Relaxed structures from a DFT study of a Si vacancy near the interface of SiO2 on Si(001) (model 3)

They can include metastable forms and reference structures, such as a clean host or a free molecule. Learned potentials proposed many of the starting structures, and made any amorphous part.

A periodic cell (H12O138Si265, charge -1, net moment 1 μB), relaxed in HSE06:
415
Lattice="10.8886 10.8886 0 -10.8886 10.8886 0 0.5359 0.1607 30.0152" pbc="T T T"
O 2.903 8.154 0.149
O -8.09 8.148 0.199
O -2.56 2.745 0.306
O -2.564 13.527 0.254
Si 1.644 7.212 0.644
Si -1.861 9.109 0.645
Si 4.102 9.185 0.631
H 3.357 11.982 0.569
Si 1.273 1.27 0.74
Si -3.507 7.371 0.739
Si -6.984 9.285 0.665
Si 4.309 14.986 0.655
Si -6.528 15.067 0.673
Si 1.651 17.943 0.664
Si -3.671 12.437 0.809
Si 7.259 12.472 0.789
Si -3.354 18.152 0.839
Si -1.739 19.959 0.778
Si -1.432 3.807 0.874
Si -1.35 14.468 0.852
Si 0.858 10.958 1.445
Si 3.167 11.043 1.707
Si 2.788 5.493 1.908
Si 0.08 8.594 1.851
Si 2.79 16.263 1.926
Si -2.484 5.623 1.985
Si 5.653 8.085 2.012
Si -5.344 8.179 1.978
Si -8.08 10.904 1.999
Si -2.454 16.273 2.009
Si 0.091 19.072 2.009
Si -2.626 10.822 2.127
Si 8.3 10.835 2.104
Si -5.241 13.682 2.063
Si 5.67 13.675 2.055
Si 0.063 2.633 2.205
Si 0.089 13.177 2.184
Si 1.48 4.128 3.346
Si -1.089 7.024 3.343
Si -6.682 12.285 3.335
Si 1.473 14.806 3.298
Si 4.199 17.625 3.304
Si -3.874 4.215 3.365
Si 4.159 6.822 3.357
Si -9.438 9.55 3.377
Si -4.081 9.549 3.431
Si 6.866 9.534 3.423
Si 4.299 12.252 3.379
Si -3.904 15.027 3.424
Si -1.142 17.623 3.408
Si 9.635 12.155 3.521
Si -1.271 12.04 3.637
Si 2.707 8.351 4.571
Si -2.594 2.76 4.741
Si -5.316 5.459 4.734
Si 0.172 5.545 4.709
Si -2.608 8.208 4.724
Si 0.296 10.662 4.735
Si -8.043 13.646 4.705
Si 2.87 13.562 4.722
Si 0.183 16.22 4.724
Si -5.342 16.363 4.731
Si -2.587 19.021 4.701
Si 2.842 19.022 4.668
Si -5.383 10.932 4.773
Si 5.568 10.893 4.802
Si -2.62 13.578 4.794
Si 0.14 21.733 4.829
Si 1.561 6.887 6.042
Si -1.201 4.133 6.05
Si -3.951 6.825 6.083
Si -6.727 9.514 6.072
Si -1.21 9.517 6.11
Si 4.151 9.5 6.053
Si 1.483 12.187 6.07
Si -9.39 12.272 6.091
Si -3.998 12.259 6.14
Si 6.942 12.282 6.107
Si -1.216 14.923 6.107
Si -6.675 14.986 6.088
Si 4.222 14.955 6.071
Si 1.52 17.64 6.056
Si -3.961 17.7 6.09
Si -1.248 20.365 6.115
Si 0.133 2.751 7.436
Si -2.587 5.445 7.427
Si 2.86 5.484 7.431
Si 0.131 8.134 7.445
Si -5.326 8.187 7.436
Si 5.554 8.188 7.429
Si -8.061 10.885 7.444
Si 2.85 10.877 7.448
Si -2.589 16.313 7.425
Si 2.88 16.321 7.449
Si 0.137 18.997 7.423
Si -2.588 10.89 7.452
Si 8.301 10.895 7.45
Si -5.341 13.628 7.471
Si 0.151 13.566 7.451
Si 5.575 13.62 7.456
Si 1.508 4.097 8.787
Si -1.218 6.779 8.795
Si 4.224 6.822 8.816
Si -3.969 9.545 8.803
Si 1.475 9.517 8.796
Si 6.911 9.549 8.796
Si -1.233 12.242 8.829
Si -6.7 12.255 8.79
Si 4.203 12.255 8.782
Si 9.661 12.263 8.807
Si 1.508 14.949 8.792
Si -3.946 14.973 8.809
Si 6.95 14.978 8.801
Si -1.224 17.658 8.787
Si 4.225 17.701 8.814
Si 1.469 20.393 8.783
Si -2.601 8.145 10.116
Si -5.341 10.925 10.15
Si 0.143 16.302 10.144
Si -2.6 19.038 10.105
Si 0.139 5.421 10.155
Si 2.84 8.181 10.171
Si 0.131 10.868 10.173
Si 5.55 10.928 10.152
Si -8.028 13.619 10.158
Si -2.598 13.615 10.188
Si 2.876 13.61 10.164
Si 8.291 13.616 10.184
Si -5.292 16.342 10.165
Si 5.601 16.338 10.165
Si 2.84 19.065 10.164
Si 0.129 21.763 10.153
Si -1.213 4.083 11.534
Si -3.927 6.809 11.523
Si 1.502 6.77 11.513
Si -1.263 9.49 11.483
Si 9.624 9.496 11.471
Si -6.702 9.581 11.508
Si 4.188 9.586 11.511
Si -9.374 12.236 11.497
Si 1.518 12.236 11.505
Si -4.012 12.284 11.538
Si 6.878 12.285 11.539
Si -6.646 14.974 11.52
Si -1.213 14.975 11.533
Si 4.246 14.974 11.523
Si -3.927 17.702 11.517
Si 1.5 17.654 11.506
Si 0.167 2.698 12.842
Si 0.072 8.088 12.825
Si -5.316 8.215 12.803
Si 5.576 8.218 12.801
Si -2.674 10.836 12.797
Si 8.216 10.836 12.796
Si 0.17 13.593 12.843
Si 0.072 18.981 12.815
Si -2.569 5.448 12.908
Si 2.91 5.444 12.881
Si -8.04 10.921 12.93
Si 2.85 10.923 12.937
Si -2.568 16.342 12.904
Si 2.91 16.333 12.881
Si -5.331 13.663 12.973
Si 5.559 13.662 12.98
Si -1.288 12.2 14.047
Si 9.602 12.195 14.05
Si 1.435 9.439 14.119
Si 1.435 20.325 14.115
Si 1.56 4.045 14.205
Si 4.279 6.888 14.189
Si -4.01 9.521 14.236
Si 6.883 9.521 14.237
Si 1.561 14.936 14.21
Si 4.276 17.776 14.193
Si -1.23 6.788 14.313
Si 6.966 15.047 14.329
Si -3.925 15.051 14.323
Si -1.231 17.684 14.308
Si -6.693 12.295 14.362
Si 4.194 12.298 14.371
Si -0.009 10.755 15.371
Si 10.884 10.752 15.373
Si 2.819 8.174 15.509
Si -2.513 13.562 15.5
Si 8.382 13.559 15.504
Si 2.817 19.064 15.513
Si 0.216 5.385 15.562
Si -5.129 5.759 15.644
Si 5.765 5.765 15.642
Si -2.643 8.185 15.625
Si 8.249 8.189 15.631
Si 0.215 16.282 15.559
Si 3.039 2.971 15.738
Si -5.31 10.901 15.659
Si 5.582 10.9 15.659
Si 3.03 13.858 15.754
O 1.06 0.88 16.093
O 1.045 11.77 16.107
Si -0.789 14.547 16.745
Si -0.779 3.646 16.752
Si 4.213 4.631 16.846
Si 1.787 6.558 16.864
Si -6.879 9.631 16.881
Si 4.01 9.629 16.878
Si -1.501 9.756 16.873
Si 9.393 9.757 16.882
Si -3.625 12.046 16.897
Si 7.266 12.044 16.897
Si 4.208 15.518 16.857
Si 1.783 17.451 16.871
Si 0.823 2.014 17.223
O 2.336 2.608 17.23
Si 0.8 12.909 17.23
O 2.317 13.498 17.243
Si -3.984 7.131 17.251
Si 6.906 7.134 17.258
O 3.007 5.606 17.403
O -2.548 10.912 17.405
O 8.345 10.913 17.41
O 3.003 16.498 17.409
H -7.79 10.564 17.598
H 3.099 10.564 17.593
H -1.194 4.036 18.112
O -5.879 14.897 18.122
H -1.206 14.942 18.102
O 5.007 14.904 18.136
O 1.058 7.204 18.169
O -0.906 8.99 18.196
O -4.135 12.9 18.192
O 6.749 12.903 18.187
O 1.053 18.091 18.177
O -0.906 19.882 18.209
Si -5.507 8.542 18.384
Si 5.375 8.543 18.388
O 0.32 1.241 18.551
O 0.265 12.145 18.552
O -3.342 4.462 18.901
O -1.337 6.444 18.941
Si -0.28 7.68 18.921
Si -4.586 14.297 18.866
Si 6.306 14.299 18.867
O -3.346 15.349 18.906
Si -0.281 18.571 18.936
O -1.343 17.337 18.96
Si -2.909 6.024 19.128
Si -2.914 16.911 19.139
O -4.895 9.821 19.238
O 5.979 9.825 19.242
O -6.101 7.525 19.538
O 4.776 7.527 19.539
Si 0.034 1.241 20.133
Si 0.019 12.146 20.143
O 0.153 8.139 20.409
O -5.059 14.006 20.367
O 5.848 13.999 20.37
O 0.156 19.028 20.423
O 9.333 12.061 20.482
O -1.559 12.101 20.552
O 0.66 2.601 20.702
O -3.161 6.314 20.722
Si -5.231 10.407 20.715
Si 5.658 10.402 20.726
O -10.185 10.777 20.738
O 0.686 10.783 20.725
O -6.227 11.674 20.741
O 0.681 13.502 20.68
O -3.17 17.188 20.735
O 4.671 11.676 20.772
O -7.639 13.832 21.017
O 3.267 13.851 21.015
Si -6.303 7.676 21.143
Si 4.574 7.671 21.145
Si -6.174 13.219 21.22
Si 4.727 13.228 21.23
O 1.609 4.958 21.404
Si 0.032 9.441 21.358
O -3.853 10.911 21.362
O 7.049 10.887 21.362
O 1.605 15.855 21.422
Si 0.05 20.327 21.379
O 3.051 7.262 21.491
O -5.959 9.212 21.54
O 4.93 9.204 21.547
O 3.066 18.145 21.487
Si 1.785 3.342 21.58
O -1.549 9.709 21.6
O 9.362 9.715 21.637
Si -2.297 11.141 21.641
Si 8.606 11.143 21.613
Si 1.797 14.236 21.574
O -5.334 6.715 21.997
O 5.534 6.695 21.991
Si -3.849 6.119 22.181
Si -3.87 16.987 22.188
Si 2.33 6.077 22.321
Si 2.355 16.964 22.329
O -3.904 4.562 22.639
O -3.927 15.43 22.649
O 0.756 9.168 22.762
O -5.676 13.388 22.751
O 5.225 13.414 22.759
O 0.79 20.049 22.776
O 8.772 11.873 23.034
O 1.533 2.833 23.087
O 3.464 5.267 23.138
O -2.146 11.789 23.104
O 1.539 13.701 23.07
O 3.495 16.131 23.115
O 1.307 6.699 23.394
O -3.116 6.945 23.368
O 1.382 17.6 23.442
O -3.153 17.812 23.384
Si -4.701 14.363 23.601
Si 6.212 14.389 23.597
H 1.964 3.26 23.831
H 1.973 14.114 23.821
Si 0.667 8.074 23.942
Si 0.678 18.957 23.957
O -0.85 18.611 24.249
O -0.852 7.777 24.328
O -3.69 13.426 24.438
O 7.224 13.454 24.432
Si -2.821 12.066 24.537
Si 8.113 12.105 24.482
Si 3.917 5.124 24.671
Si -2.291 7.223 24.736
O -5.582 15.202 24.668
O 5.344 15.234 24.671
Si 3.924 15.989 24.655
Si -2.285 18.104 24.721
O 7.206 10.801 24.856
O -3.748 10.789 24.954
O 1.437 8.628 25.224
O 2.723 4.249 25.339
O 4.098 6.577 25.332
O 2.75 15.074 25.302
O 4.035 17.44 25.33
O 1.347 19.537 25.287
O 9.329 12.337 25.518
O -2.146 5.829 25.561
O 7.978 8.392 25.649
O -1.614 12.295 25.587
O -2.133 16.731 25.578
O -2.961 8.364 25.68
O -5.472 8.788 25.777
O 5.469 8.843 25.753
Si 6.91 9.589 25.9
H -8.044 10.582 25.914
H 2.847 10.618 25.879
Si -4.041 9.542 25.958
O 0.714 13.612 26.081
O 0.747 2.718 26.198
Si 4.567 7.669 26.436
Si 2.161 9.439 26.417
Si -6.376 7.614 26.454
Si -8.754 9.424 26.466
Si 2.011 3.616 26.646
Si 2.001 14.443 26.587
Si -0.74 2.233 26.663
Si -0.734 13.125 26.652
O -1.544 3.602 27.01
Si -1.94 5.179 27.033
O 3.26 8.402 27.045
O -1.548 14.489 27.002
Si -1.92 16.069 27.042
O -7.678 8.352 27.072
O 3.042 13.455 27.317
O -4.018 10.19 27.448
O 6.981 10.302 27.354
O -7.795 13.558 27.371
O 5.407 6.834 27.547
O 1.055 9.916 27.494
O 5.258 14.939 27.466
O -5.597 15.039 27.458
O 1.601 4.846 27.599
O -5.551 6.749 27.553
O 1.606 15.661 27.559
O 1.089 20.835 27.586
O -3.337 5.316 27.82
O -0.756 6.022 27.778
O -5.579 12.339 27.829
O -0.719 16.868 27.8
O 10.338 12.049 27.869
O -0.425 12.123 27.888
O 5.237 12.276 27.934
O -3.299 16.241 27.852
Si -6.353 13.735 28.071
Si 4.441 13.671 28.089
Si -4.876 16.338 28.132
Si 5.973 16.253 28.12
Si -4.789 11.107 28.54
Si 6.189 11.096 28.525
Si 0.563 5.556 28.613
Si 11.003 10.75 28.599
Si 0.19 10.771 28.563
Si 0.588 16.34 28.61
O -1.027 9.855 29.131
O 9.916 9.709 29.211
O 5.326 9.971 29.292
O -5.829 10.154 29.334
O 1.346 6.756 29.361
H -3.319 7.229 29.351
O 1.386 17.524 29.359
H -3.14 18.112 29.424
O -3.725 11.783 29.536
O 7.247 11.85 29.478
O 0.055 4.438 29.649
O -6.539 14.075 29.642
O 4.116 14.113 29.614
O 0.09 15.208 29.638
O 5.747 5.385 29.732
O 5.732 16.172 29.722
H 2.371 2.331 29.751
O 1.15 11.152 29.808
O -9.978 11.236 29.912

A periodic cell (H12O138Si265, charge -2), relaxed in HSE06:
415
Lattice="10.8886 10.8886 0 -10.8886 10.8886 0 0.5359 0.1607 30.0152" pbc="T T T"
O 2.858 7.944 0.067
O -8.056 8.184 0.19
O -2.649 2.658 0.307
O -2.485 13.546 0.298
Si 1.641 6.976 0.594
Si -6.936 9.304 0.666
Si -9.595 12.16 0.745
Si -6.477 14.962 0.671
Si 4.329 14.96 0.706
Si 1.677 17.982 0.656
Si -1.505 3.718 0.841
Si -3.395 7.385 0.779
Si -1.667 9.097 0.77
Si 3.698 9.178 0.837
H 2.805 11.917 0.759
Si -3.577 12.42 0.807
Si 7.157 12.41 0.836
Si -3.393 18.221 0.832
Si -1.741 19.974 0.791
Si -1.318 14.573 0.86
Si 1.44 11.596 1.218
Si 2.832 5.359 1.89
Si 2.837 16.324 1.931
Si -2.552 5.511 1.978
Si -5.271 8.211 1.967
Si 0.185 8.218 1.954
Si 5.592 8.177 1.96
Si -8.045 10.914 2.001
Si -2.47 16.346 1.988
Si 0.104 19.098 2.006
Si -2.512 10.834 2.137
Si 8.271 10.816 2.131
Si -5.163 13.636 2.07
Si 5.555 13.562 2.13
Si 0.029 2.594 2.189
Si 0.234 13.423 2.168
Si 1.785 9.808 2.785
Si 1.489 4.053 3.338
Si 4.255 6.738 3.269
Si -6.632 6.781 3.299
Si -1.125 6.808 3.347
Si 4.041 12.103 3.273
Si -6.631 12.267 3.339
Si -3.945 4.136 3.359
Si 6.814 9.545 3.446
Si -9.417 9.566 3.376
Si -3.999 9.567 3.421
Si -3.858 15.038 3.406
Si 1.543 14.952 3.384
Si -1.146 17.667 3.41
Si 9.615 12.137 3.53
Si -1.159 12.159 3.54
Si 2.887 8.3 4.45
Si -2.602 2.753 4.746
Si -5.299 5.465 4.736
Si 0.192 5.456 4.726
Si -8.011 8.161 4.664
Si -2.551 8.171 4.691
Si 0.323 10.767 4.654
Si 5.512 10.99 4.742
Si -8.015 13.611 4.704
Si 2.938 13.595 4.716
Si -5.301 16.339 4.718
Si -2.601 19.053 4.701
Si -5.321 10.927 4.771
Si -2.543 13.613 4.75
Si 0.197 16.312 4.76
Si 0.148 21.735 4.828
Si 1.567 6.921 5.949
Si -1.16 9.544 6.029
Si 4.197 9.535 6.014
Si 1.511 12.248 6.045
Si -1.191 4.093 6.07
Si -3.92 6.83 6.07
Si -6.685 9.527 6.071
Si -9.372 12.258 6.096
Si -3.935 12.285 6.101
Si 6.928 12.282 6.097
Si -6.658 14.984 6.067
Si -1.183 14.96 6.107
Si 4.231 14.992 6.089
Si -3.946 17.703 6.084
Si 1.546 17.701 6.082
Si -1.246 20.377 6.12
Si 0.151 2.733 7.447
Si -2.566 5.446 7.421
Si 2.873 5.519 7.374
Si -5.298 8.187 7.431
Si 0.16 8.164 7.387
Si 5.563 8.199 7.408
Si -8.031 10.885 7.445
Si -2.548 10.891 7.408
Si 2.854 10.887 7.405
Si 8.302 10.912 7.444
Si -5.303 13.636 7.443
Si 0.173 13.588 7.447
Si -2.573 16.326 7.425
Si 0.151 19.034 7.44
Si 5.59 13.642 7.452
Si 2.894 16.354 7.461
Si 1.527 4.124 8.751
Si -1.188 6.803 8.756
Si 4.232 6.833 8.793
Si 1.494 9.53 8.766
Si -3.94 9.562 8.778
Si 6.92 9.555 8.784
Si -6.667 12.268 8.772
Si -1.217 12.251 8.807
Si 4.213 12.259 8.757
Si 9.671 12.259 8.816
Si -3.93 14.983 8.801
Si 1.521 14.969 8.791
Si 6.967 14.987 8.801
Si -1.207 17.672 8.786
Si 4.244 17.722 8.822
Si 1.49 20.414 8.798
Si 0.156 5.44 10.13
Si -2.577 8.157 10.091
Si -5.318 10.933 10.135
Si 5.557 10.937 10.137
Si -8.006 13.642 10.128
Si 2.889 13.614 10.148
Si 0.154 16.313 10.145
Si -5.286 16.351 10.148
Si -2.592 19.048 10.098
Si 2.849 8.191 10.152
Si 0.146 10.874 10.15
Si -2.586 13.616 10.176
Si 8.305 13.626 10.183
Si 5.617 16.348 10.163
Si 2.857 19.08 10.174
Si 0.144 21.775 10.163
Si -1.195 4.101 11.519
Si -3.907 6.824 11.508
Si 1.513 6.781 11.501
Si -1.249 9.5 11.467
Si 9.635 9.501 11.47
Si -6.683 9.6 11.505
Si 4.197 9.592 11.498
Si 1.529 12.242 11.488
Si -9.354 12.261 11.484
Si -4 12.29 11.533
Si 6.887 12.29 11.531
Si -6.634 14.985 11.509
Si -1.204 14.979 11.524
Si 4.258 14.978 11.513
Si -3.92 17.709 11.505
Si 1.511 17.664 11.507
Si 0.182 2.716 12.832
Si 0.079 8.097 12.815
Si -5.3 8.226 12.793
Si 5.582 8.223 12.791
Si -2.66 10.841 12.789
Si 8.227 10.843 12.792
Si 0.18 13.594 12.83
Si 0.08 18.988 12.816
Si -2.556 5.46 12.896
Si 2.918 5.45 12.873
Si -8.027 10.941 12.922
Si 2.857 10.927 12.924
Si -2.563 16.346 12.893
Si 2.921 16.335 12.874
Si -5.326 13.669 12.968
Si 5.566 13.666 12.971
Si -1.274 12.203 14.041
Si 9.616 12.207 14.04
Si 1.439 9.447 14.111
Si 1.444 20.343 14.107
Si 1.57 4.053 14.206
Si 4.286 6.893 14.183
Si -3.998 9.529 14.231
Si 6.888 9.524 14.229
Si 1.568 14.936 14.2
Si 4.287 17.784 14.18
Si -1.225 6.8 14.308
Si -3.918 15.055 14.316
Si 6.974 15.055 14.315
Si -1.226 17.685 14.303
Si -6.69 12.309 14.367
Si 4.198 12.3 14.363
Si -0.005 10.755 15.373
Si 10.885 10.756 15.37
Si 2.818 8.176 15.499
Si -2.504 13.565 15.491
Si 8.383 13.563 15.492
Si 0.22 16.279 15.549
Si 2.825 19.073 15.5
Si 0.219 5.393 15.555
Si -5.125 5.762 15.634
Si 5.764 5.76 15.639
Si -2.645 8.188 15.629
Si 8.245 8.182 15.627
Si -5.301 10.909 15.653
Si 5.584 10.899 15.652
Si 3.03 13.856 15.747
Si 3.029 2.971 15.757
O 1.045 0.869 16.133
O 1.045 11.761 16.128
Si -0.785 3.658 16.742
Si -0.784 14.547 16.743
Si 4.211 15.519 16.841
Si 4.211 4.633 16.851
Si 1.786 6.564 16.86
Si -6.873 9.639 16.872
Si 4.009 9.626 16.869
Si -1.502 9.757 16.874
Si 9.389 9.752 16.87
Si 7.268 12.044 16.887
Si -3.618 12.053 16.89
Si 1.788 17.453 16.853
Si 0.798 2.02 17.243
O 2.315 2.611 17.248
Si 0.803 12.909 17.242
O 2.32 13.501 17.241
Si -3.993 7.134 17.254
Si 6.905 7.127 17.259
O 3.009 5.617 17.405
O -2.543 10.919 17.406
O 8.346 10.912 17.403
O 3.01 16.503 17.395
H -7.786 10.575 17.584
H 3.102 10.56 17.589
H -1.203 4.057 18.098
O -5.874 14.913 18.132
O 5.01 14.903 18.121
H -1.211 14.95 18.094
O 1.053 7.206 18.166
O -0.907 8.997 18.201
O -4.13 12.913 18.183
O 6.752 12.901 18.179
O 1.053 18.088 18.16
O -0.903 19.88 18.198
Si -5.523 8.544 18.389
Si 5.366 8.53 18.379
O 0.255 1.271 18.573
O 0.277 12.156 18.575
O -3.343 4.459 18.896
O -1.344 6.449 18.944
Si -0.282 7.683 18.922
Si -4.583 14.302 18.87
Si 6.304 14.296 18.857
O -3.344 15.355 18.931
Si -0.277 18.57 18.923
O -1.341 17.339 18.962
Si -2.916 6.023 19.125
O 5.961 9.818 19.23
Si -2.913 16.919 19.154
O -4.906 9.813 19.256
O -6.149 7.534 19.534
O 4.772 7.514 19.538
Si 0 1.254 20.162
Si 0.017 12.137 20.163
O 0.155 8.133 20.412
O -5.059 13.99 20.365
O 5.837 13.998 20.358
O 0.172 19.025 20.408
O -1.563 12.081 20.563
O 9.312 12.087 20.578
O 0.654 2.607 20.713
O -3.174 6.302 20.72
Si -5.236 10.391 20.737
Si 5.626 10.4 20.707
O -10.215 10.779 20.737
O 0.685 10.772 20.743
O 4.646 11.679 20.744
O 0.667 13.491 20.721
O -6.228 11.662 20.772
O -3.16 17.207 20.751
O -7.64 13.832 21.018
O 3.258 13.861 21.011
Si -6.334 7.663 21.143
Si 4.567 7.665 21.142
Si -6.176 13.217 21.227
Si 4.715 13.227 21.216
O 7.015 10.881 21.348
O 1.593 4.949 21.447
Si 0.034 9.426 21.372
O -3.854 10.888 21.383
O 1.587 15.849 21.445
Si 0.026 20.319 21.363
O 3.053 7.233 21.493
O 4.891 9.209 21.53
O 3.034 18.15 21.51
Si 1.785 3.331 21.596
O -5.963 9.19 21.556
O -1.548 9.69 21.614
O 9.326 9.677 21.578
Si 8.567 11.102 21.642
Si 1.793 14.232 21.596
Si -2.297 11.121 21.658
O -5.37 6.669 21.964
O 5.541 6.716 22.001
Si -3.878 6.094 22.17
Si -3.861 17.015 22.209
Si 2.344 6.061 22.35
Si 2.314 16.972 22.354
O -3.913 4.538 22.636
O 5.218 13.395 22.745
O -3.917 15.456 22.665
O 0.758 9.143 22.775
O -5.672 13.406 22.753
O 0.737 20.057 22.776
O 1.543 2.789 23.091
O 3.48 5.229 23.143
O 8.687 11.702 23.124
O -2.138 11.768 23.12
O 1.567 13.689 23.092
O 3.458 16.16 23.154
O -3.176 6.94 23.358
O 1.298 17.603 23.431
O -3.151 17.854 23.403
O 1.369 6.705 23.453
Si -4.688 14.373 23.604
Si 6.203 14.362 23.595
H 1.981 3.196 23.844
H 1.999 14.103 23.844
Si 0.653 8.058 23.965
Si 0.642 18.978 23.972
O -0.87 7.69 24.259
O -0.884 18.695 24.343
O -3.681 13.422 24.425
O 7.209 13.417 24.427
Si -2.819 12.06 24.55
Si 8.044 12.037 24.56
Si 3.901 5.058 24.684
Si -2.316 7.19 24.71
O -5.566 15.197 24.683
O 5.333 15.211 24.661
Si 3.919 15.977 24.68
Si -2.323 18.144 24.772
O -3.747 10.784 24.969
O 7.098 10.812 25.069
O 2.73 4.118 25.308
O 1.32 8.654 25.286
O 2.753 15.047 25.315
O 1.401 19.543 25.258
O 3.997 6.496 25.384
O 4.057 17.418 25.373
O -2.203 5.791 25.528
O 9.296 12.265 25.548
O -1.623 12.308 25.603
O -2.156 16.744 25.577
O -2.933 8.357 25.656
O 7.902 8.391 25.732
O 5.383 8.75 25.715
O -5.446 8.768 25.813
H 2.87 10.566 25.833
H -8.008 10.58 25.935
Si -4.013 9.526 25.971
Si 6.776 9.534 26.03
O 0.689 13.63 26.112
O 0.757 2.585 26.16
Si 2.14 9.446 26.436
Si -6.357 7.599 26.493
Si 4.49 7.606 26.456
Si -8.732 9.42 26.465
Si 2.017 3.486 26.618
Si 1.974 14.467 26.609
Si -0.744 2.176 26.656
Si -0.757 13.139 26.683
O -1.537 3.564 26.947
Si -1.966 5.131 26.992
O -1.566 14.511 27.016
Si -1.934 16.093 27.048
O -7.666 8.346 27.085
O 3.196 8.364 27.054
O -7.766 13.469 27.362
O 2.978 13.483 27.386
O -5.607 15.011 27.447
O 1.12 10.017 27.545
O 6.663 10.103 27.548
O -3.946 10.156 27.464
O 5.203 14.942 27.492
O 1.59 15.734 27.52
O 1.553 4.701 27.552
O -5.539 6.741 27.601
O 5.353 6.797 27.564
O 1.078 20.822 27.554
O -0.766 5.965 27.711
O -3.35 5.257 27.803
O -5.5 12.308 27.77
O -3.319 16.256 27.847
O -0.735 16.922 27.778
O 10.332 12.035 27.894
O -0.474 12.13 27.916
O 5.175 12.281 27.953
Si -6.316 13.676 28.048
Si 4.393 13.675 28.137
Si -4.896 16.31 28.137
Si 5.968 16.226 28.15
Si -4.714 11.104 28.536
Si 0.513 5.419 28.557
Si 11.027 10.74 28.6
Si 0.244 10.844 28.629
Si 0.584 16.412 28.587
Si 5.951 11.047 28.684
O 9.939 9.717 29.225
O -0.867 9.833 29.246
O 1.334 6.573 29.306
O -5.769 10.181 29.343
O 1.401 17.58 29.343
H -3.183 7.288 29.37
H -3.129 18.143 29.411
O -3.647 11.81 29.509
O -0.061 4.312 29.569
O 4.91 10.204 29.577
O 7.118 11.741 29.559
O -6.466 13.966 29.628
O 0.081 15.275 29.598
O 4.108 14.095 29.67
O -5.135 16.209 29.735
H 2.375 2.386 29.794
O 1.167 11.342 29.841
O 5.766 16.129 29.754
O -9.893 11.223 29.871
